Relaxed surfaces of InLi3Sb2 (I-42d)

Miller indices refer to the conventional cell with roughly a = 6.6 Å, c = 13.2 Å. A slab's termination, or an adsorbate's site, needn't be the most stable one. Unless it was free, the lattice is the bulk crystal's, which may come from another functional.

A (112) slab (6 In, 18 Li and 12 Sb atoms), relaxed in r2SCAN+rVV10 with the first 12 atoms held:
36
Lattice="8.0608 0 0 0 9.3796 0 0 0 23.892" pbc="T T F"
Li 8.021 0 11.017
Li 3.991 2.345 11.017
Li 7.976 4.69 10.984
Li 3.945 7.035 10.984
Sb 1.276 2.353 11.947
Sb 5.306 9.371 11.947
Sb 5.296 4.698 11.961
Sb 1.266 7.026 11.961
In 2.604 0 12.908
In 6.634 2.345 12.908
Li 2.604 4.69 12.908
Li 6.634 7.035 12.908
Li 2.667 4.623 7.305
Li 6.698 7.101 7.305
Li 2.59 0.089 7.36
Li 6.621 2.256 7.36
Sb 8.003 0.004 8.136
Sb 3.973 2.341 8.136
Sb 7.989 4.687 8.135
Sb 3.958 7.038 8.135
In 5.271 4.645 9.036
In 1.241 7.08 9.036
Li 5.328 0.034 9.065
Li 1.298 2.311 9.065
Li 5.227 0.067 14.717
Li 1.197 2.278 14.717
Li 5.286 4.637 14.698
Li 1.255 7.088 14.698
Sb 2.597 0.004 15.886
Sb 6.627 2.341 15.886
Sb 2.595 4.573 15.95
Sb 6.625 7.152 15.95
In 7.917 4.747 16.35
In 3.887 6.978 16.35
Li 8.013 0.058 16.657
Li 3.982 2.287 16.657

A (110) slab (6 In, 18 Li and 12 Sb atoms), relaxed in r2SCAN+rVV10:
36
Lattice="8.0608 0 0 -2.6037 7.6287 0 0 0 26.0812" pbc="T T F"
Sb 0.021 2.871 7.002
Li 0.033 5.649 7.021
Sb 2.702 6.696 7.094
Li 5.521 1.927 7.27
Li 7.904 0.158 7.459
In 2.378 3.972 7.701
Li 1.342 1.829 9.444
Sb 4.169 2.861 9.529
Li -1.167 3.786 9.462
Li 4.115 5.766 9.534
Sb -1.234 6.622 9.483
In 1.456 7.599 9.5
Li 5.453 1.871 11.903
Sb 0.071 2.824 11.878
Li 2.753 3.815 11.866
Li 0.074 5.691 11.851
Sb 2.765 6.671 11.895
In -2.576 7.586 11.854
Li 4.055 0.001 14.215
Li 1.376 1.876 14.23
Sb 4.067 2.856 14.187
In -1.274 3.771 14.228
Li 4.151 5.686 14.178
Sb -1.231 6.639 14.203
Li 5.416 1.952 16.547
Sb 0.068 2.808 16.599
In 2.758 3.785 16.581
Li 0.04 5.643 16.638
Sb 2.867 6.676 16.552
Li -2.469 7.6 16.619
In 3.68 0.158 18.381
Li 6.602 3.973 18.622
Li 4.219 5.741 18.811
Sb 4.004 2.882 18.987
Li 1.335 1.835 19.061
Sb -1.281 6.685 19.08

A (111) slab (10 In, 30 Li and 20 Sb atoms), relaxed in r2SCAN+rVV10 with the first 20 atoms held:
60
Lattice="9.3796 0 0 -4.6898 13.9256 0 0 0 25.389" pbc="T T F"
Sb -2.353 10.806 11.035
Sb 2.353 10.8 11.051
Li 2.345 5.357 11.586
Li 7.035 5.41 11.605
In 0 12.346 11.595
Li 4.69 12.346 11.595
Sb 0.008 6.929 12.139
Sb 4.681 6.924 12.155
Li 0 1.533 12.709
Li 4.69 1.481 12.69
In -2.345 8.47 12.699
Li 2.345 8.47 12.699
Sb 7.026 3.053 13.243
Sb 2.353 3.048 13.259
In 0 4.594 13.803
Li 4.69 4.594 13.803
Li -2.345 11.53 13.794
Li 2.345 11.583 13.812
Sb 4.698 13.103 14.347
Sb -0.008 13.097 14.363
Li 2.249 6.834 7.069
Li -2.268 6.799 7.305
Sb -0.027 8.426 7.559
Sb 4.659 8.391 7.645
Li 4.755 3.14 8.377
Li -2.328 9.672 8.424
Li -0.074 3.073 8.525
In 2.249 9.416 8.586
Sb 2.359 4.573 8.829
Sb 7.038 4.564 8.842
Li -0.024 6.141 9.351
In 4.749 6.096 9.368
Li -2.4 13.261 9.48
Li 2.42 13.235 9.569
Sb 4.687 0.708 9.93
Sb 0.009 0.708 9.978
Li -0.09 9.236 10.35
Li 4.721 9.181 10.443
In 2.296 2.261 10.483
Li 7.074 2.298 10.495
Li -0.065 7.584 14.841
Li 4.794 7.599 14.817
In 6.997 0.758 14.938
Li 2.399 0.736 14.964
Sb -2.34 9.232 15.539
Sb 2.269 9.234 15.631
In 4.649 10.633 15.614
Li -0.037 10.703 15.706
Li 2.13 3.521 16.012
Li 7.115 3.682 15.966
In 2.442 6.637 16.603
Sb 0.002 5.34 16.66
Sb 4.88 5.426 16.764
Li 0.036 0.136 16.974
Li -2.237 6.938 17.056
Li -0.06 13.802 17.19
In 4.573 2.804 17.622
Sb 6.999 1.371 17.745
Sb 2.339 1.303 17.823
Li 0.05 2.911 18.101

A (102) slab (10 In, 30 Li and 20 Sb atoms), relaxed in r2SCAN+rVV10:
60
Lattice="6.6324 0 0 0 18.6516 0 0 0 23.7047" pbc="T T F"
Sb 4.969 11.596 6.918
Sb 4.979 6.956 7.012
Sb 4.96 2.279 7.065
Li 3.217 9.056 7.113
Sb 4.911 16.207 7.1
Li 3.388 0.076 7.195
Li 3.516 4.598 7.202
Li 3.253 13.914 7.194
Li 6.441 4.596 7.397
Li 6.39 18.61 7.433
In 6.193 9.238 7.758
In 6.254 13.874 7.782
In 3.476 2.268 9.433
Li 6.604 2.317 9.411
Li 3.412 11.538 9.441
Sb 1.745 4.582 9.464
Li 3.438 6.896 9.458
Li 6.622 6.851 9.454
Sb 1.737 9.241 9.533
Li 0.055 16.298 9.533
In 3.361 16.293 9.499
Sb 1.684 18.599 9.464
Li 0.136 11.541 9.632
Sb 1.743 13.885 9.577
Li 3.383 18.572 11.748
Li 3.363 4.543 11.783
In 0.065 4.579 11.787
Sb 5.009 11.518 11.805
Li 0.015 18.578 11.8
Sb 5.009 2.255 11.9
Sb 5.013 6.886 11.852
In 0.065 9.194 11.917
Li 3.363 9.23 11.922
Li 0.015 13.846 11.905
Sb 4.996 16.212 11.852
Li 3.383 13.853 11.957
Li 0.136 2.232 14.073
Sb 1.743 18.54 14.127
Sb 1.737 4.532 14.172
Li 3.438 6.877 14.246
Sb 1.745 9.191 14.241
Sb 1.684 13.825 14.241
Li 0.055 16.127 14.172
In 3.361 16.131 14.206
Li 3.412 2.235 14.264
Li 6.622 6.921 14.25
In 3.476 11.505 14.271
Li 6.604 11.456 14.294
In 6.193 4.535 15.946
In 6.254 18.55 15.923
Li 6.441 9.177 16.307
Li 6.39 13.814 16.272
Li 3.516 9.175 16.503
Li 3.388 13.697 16.509
Li 3.253 18.511 16.511
Li 3.217 4.717 16.592
Sb 4.96 11.493 16.64
Sb 4.911 16.218 16.604
Sb 4.979 6.817 16.693
Sb 4.969 2.177 16.787

A (213) slab (10 In, 30 Li and 20 Sb atoms), relaxed in r2SCAN+rVV10 with the first 26 atoms held:
60
Lattice="8.0608 0 0 2.7285 14.5773 0 0 0 27.823" pbc="T T F"
In 2.604 7.057 11.449
Li 3.945 14.349 11.434
Sb 5.296 11.839 11.765
Li 5.292 2.027 12.079
In 6.634 9.32 12.063
Sb 9.327 14.086 12.374
Li 1.262 4.29 12.692
Li 2.604 11.583 12.677
Sb 2.577 1.775 12.975
Li 5.247 6.562 13.275
Li 6.634 13.846 13.29
Sb 6.608 4.055 13.593
In 7.936 1.532 13.904
Li 9.278 8.825 13.888
Sb 2.568 6.314 14.219
In 3.906 3.795 14.517
Li 5.292 11.08 14.533
Sb 6.598 8.561 14.828
Li 7.936 6.059 15.131
Li 9.323 13.343 15.146
Sb 2.577 10.828 15.429
Li 2.519 1.037 15.729
Li 3.906 8.322 15.744
Sb 6.608 13.108 16.047
Li 6.549 3.301 16.342
In 7.936 10.585 16.358
Li 4.104 1.001 7.731
Sb 8.16 12.996 7.967
Sb 1.186 0.436 8.56
Li 7.975 3.129 8.621
Li 3.894 5.245 9.11
Sb 5.32 2.944 9.275
Li 2.502 12.453 9.339
In 5.763 13.13 9.287
Li 8.066 7.495 9.6
In 6.503 0.478 9.656
Sb 1.297 5.101 9.92
Li 2.677 2.602 10.221
Sb 5.322 7.33 10.52
Li 3.996 9.702 10.456
Li 8.008 12.044 10.784
Li 6.691 4.823 10.851
Sb 9.337 9.604 11.075
Sb 7.93 0.815 16.689
Li 2.508 5.499 16.847
In 3.848 12.856 17.122
Li 5.286 0.6 17.296
Sb 3.862 3.021 17.371
Li 6.516 7.967 17.548
Li 1.209 2.741 18.138
Sb 7.923 5.205 18.061
Li 2.671 10.335 18.187
In 5.161 5.236 18.39
Li 6.372 12.32 18.699
Sb 3.909 7.661 18.753
In 9.22 7.478 18.929
Sb 7.875 9.884 19.205
Sb 3.984 12.284 19.858
Li 5.175 9.816 19.951
Li 9.616 11.568 20.509
